Relaxed structures: In0.5Ga0.5As/AlAs on AlAs(110)

Each layer is strained to the substrate's lattice, and an alloy is one quasirandom cell.

A superlattice of the two layers (Al32As64Ga16In16), relaxed in r2SCAN:
128
Lattice="8.0115 0 0 0 11.33 0 0 0 33.0377" pbc="T T T"
As 2.001 4.127 1
As 6.008 4.082 1.014
In 7.991 5.71 1.025
As 2.091 9.848 0.976
In 4.024 5.711 1.068
As 5.914 9.776 1.099
Ga 4.023 11.286 1.053
In 7.988 11.324 1.076
As 4.004 1.126 3.223
In 2.05 2.791 3.223
As 7.914 7.137 3.187
Ga 5.97 8.544 3.246
In 5.962 2.79 3.275
As 4.101 7.027 3.328
In 2.037 8.573 3.256
As 0.002 1.256 3.355
As 2.108 4.316 5.318
Ga 4.045 5.726 5.39
In 7.974 5.733 5.364
As 6.006 9.85 5.35
Ga 4.038 11.267 5.379
Ga 7.97 11.28 5.396
As 5.902 4.199 5.471
As 1.997 9.965 5.465
As 7.91 1.365 7.371
In 2.04 2.799 7.419
Ga 5.964 2.771 7.445
As 4.006 7.135 7.381
Ga 5.978 8.543 7.446
Ga 2.038 8.555 7.447
As 4.102 1.248 7.467
As 0.004 7.241 7.47
As 6.003 4.066 9.499
As 2.098 9.858 9.499
As 2 4.182 9.6
In 4.042 5.724 9.587
In 7.968 5.719 9.566
As 5.914 9.751 9.6
Ga 4.044 11.257 9.555
In 7.976 11.303 9.584
As 4.01 1.118 11.713
As 7.91 7.141 11.73
In 2.051 2.78 11.768
In 5.968 2.784 11.771
Ga 5.97 8.54 11.758
In 2.039 8.566 11.772
As 0.003 1.24 11.871
As 4.109 7.025 11.861
As 2.106 4.327 13.839
Ga 4.052 5.731 13.933
In 7.975 5.743 13.905
As 6.01 9.839 13.859
Ga 4.04 11.264 13.871
Ga 7.974 11.278 13.927
As 5.915 4.198 13.964
As 1.999 9.946 13.993
As 4.099 1.305 15.915
As 7.917 1.345 15.933
In 2.02 2.836 15.947
Ga 5.989 2.813 15.965
As 4.008 7.106 15.962
Ga 2.021 8.54 15.989
Ga 5.997 8.531 15.951
As 0.004 7.175 16.066
Al 4.021 0.001 17.98
Al 7.996 0 17.971
As 6.007 4.266 17.958
Al 4.021 5.704 17.982
Al 7.994 5.707 18.016
As 2.008 9.949 17.994
As 6.003 9.916 17.987
As 2.002 4.344 18.073
As 0 1.443 19.964
As 4.006 1.449 19.967
Al 2.002 2.862 20.01
Al 6.01 2.861 19.972
As 4.011 7.112 19.988
As 8.005 7.111 20.018
Al 2.002 8.52 19.986
Al 6.009 8.521 19.999
Al 0.001 0.033 21.975
Al 4.005 0.035 21.98
As 2.003 4.271 22.013
As 6.009 4.271 21.983
Al 0 5.687 22.005
Al 4.006 5.687 21.985
As 2.004 9.946 21.983
As 6.008 9.952 21.991
As 0 1.442 23.983
As 4.006 1.439 23.995
Al 2.004 2.856 24.009
Al 6.008 2.856 23.989
As -0.001 7.115 23.995
As 4.007 7.112 23.981
Al 2.004 8.528 23.986
Al 6.008 8.531 23.994
Al -0.001 0.026 25.985
Al 4.007 0.027 26.005
As 2.004 4.28 26.003
As 6.008 4.276 25.989
Al 4.007 5.694 25.982
Al 8.011 5.693 25.989
As 2.003 9.942 25.99
As 6.009 9.939 26.006
As 0 1.449 27.979
As 4.007 1.449 28.011
Al 2.004 2.862 28.004
Al 6.009 2.863 27.997
As 0 7.101 27.991
As 4.007 7.107 27.982
Al 2.003 8.519 27.989
Al 6.01 8.521 28.012
Al 0.001 0.026 29.974
Al 4.007 0.026 30.015
As 2.009 4.264 30.017
As 6.004 4.268 30.011
Al 0.002 5.679 29.989
Al 4.006 5.678 29.973
As 2.005 9.955 29.976
As 6.009 9.954 30.012
As -0.001 1.462 31.943
As 4.008 7.143 31.92
As 8.011 7.179 31.916
Al 2.022 2.814 32.003
Al 5.994 2.812 31.99
Al 2.019 8.534 31.966
Al 5.994 8.535 32.014
As 4.012 1.385 32.062
